Relaxed surfaces of Ba7In3O2 (I4/mmm)

Miller indices refer to the conventional cell with roughly a = 5.5 Å, c = 28.4 Å. A slab's termination, or an adsorbate's site, needn't be the most stable one. Unless it was free, the lattice is the bulk crystal's, which may come from another functional.

A (001) slab with H added as an adsorbate (Ba14HIn6O4, net moment 0.9 μB), relaxed in r2SCAN with the first 19 atoms held:
25
Lattice="5.4531 0 0 0 5.4531 0 0 0 42.0154" pbc="T T F"
Ba 2.727 2.727 6.65
In 0 0 7.07
O 2.727 2.727 9.25
Ba 2.727 0 9.525
Ba 0 2.727 9.525
In 0 0 12.268
Ba 2.727 2.727 12.338
O 2.727 2.727 14.913
Ba 2.727 0 15.101
Ba 0 2.727 15.101
In 0 0 17.571
Ba 2.727 2.727 18.351
Ba 0 0 21.164
In 2.727 2.727 21.944
Ba 2.727 0 24.414
Ba 0 2.727 24.414
O 0 0 24.602
Ba 0 0 27.177
In 2.727 2.727 27.248
Ba 2.722 0 29.946
Ba 0.006 2.727 30.076
O 5.434 0 30.324
In 2.682 2.727 32.444
H 4.612 2.727 32.661
Ba 5.438 0 32.899

A (001) slab with NH2 added as an adsorbate (Ba14H2In6NO4, net moment 0.8 μB), relaxed in r2SCAN with the first 19 atoms held:
27
Lattice="5.4531 0 0 0 5.4531 0 0 0 42.0154" pbc="T T F"
Ba 2.727 2.727 6.65
In 0 0 7.07
O 2.727 2.727 9.25
Ba 2.727 0 9.525
Ba 0 2.727 9.525
In 0 0 12.268
Ba 2.727 2.727 12.338
O 2.727 2.727 14.913
Ba 2.727 0 15.101
Ba 0 2.727 15.101
In 0 0 17.571
Ba 2.727 2.727 18.351
Ba 0 0 21.164
In 2.727 2.727 21.944
Ba 2.727 0 24.414
Ba 0 2.727 24.414
O 0 0 24.602
Ba 0 0 27.177
In 2.727 2.727 27.248
Ba 2.75 0 29.931
Ba 0.138 2.727 30.014
O 5.444 0 30.219
In 2.749 2.727 32.424
Ba 5.199 0 32.905
H 0.125 2.727 33.73
N 4.556 2.727 33.844
H 4.362 2.727 34.842

A (001) slab with NH2 added as an adsorbate (Ba14H2In6NO4, net moment 0.8 μB), relaxed in r2SCAN with the first 19 atoms held:
27
Lattice="5.4531 0 0 0 5.4531 0 0 0 42.0154" pbc="T T F"
Ba 2.727 2.727 6.65
In 0 0 7.07
O 2.727 2.727 9.25
Ba 2.727 0 9.525
Ba 0 2.727 9.525
In 0 0 12.268
Ba 2.727 2.727 12.338
O 2.727 2.727 14.913
Ba 2.727 0 15.101
Ba 0 2.727 15.101
In 0 0 17.571
Ba 2.727 2.727 18.351
Ba 0 0 21.164
In 2.727 2.727 21.944
Ba 2.727 0 24.414
Ba 0 2.727 24.414
O 0 0 24.602
Ba 0 0 27.177
In 2.727 2.727 27.248
Ba 2.746 0.006 29.945
Ba 0.125 2.727 30
O 5.446 5.443 30.201
In 2.712 2.697 32.468
Ba 5.224 5.45 32.898
H 5.311 2.714 33.954
N 4.368 3.112 34.014
H 4.037 2.921 34.956
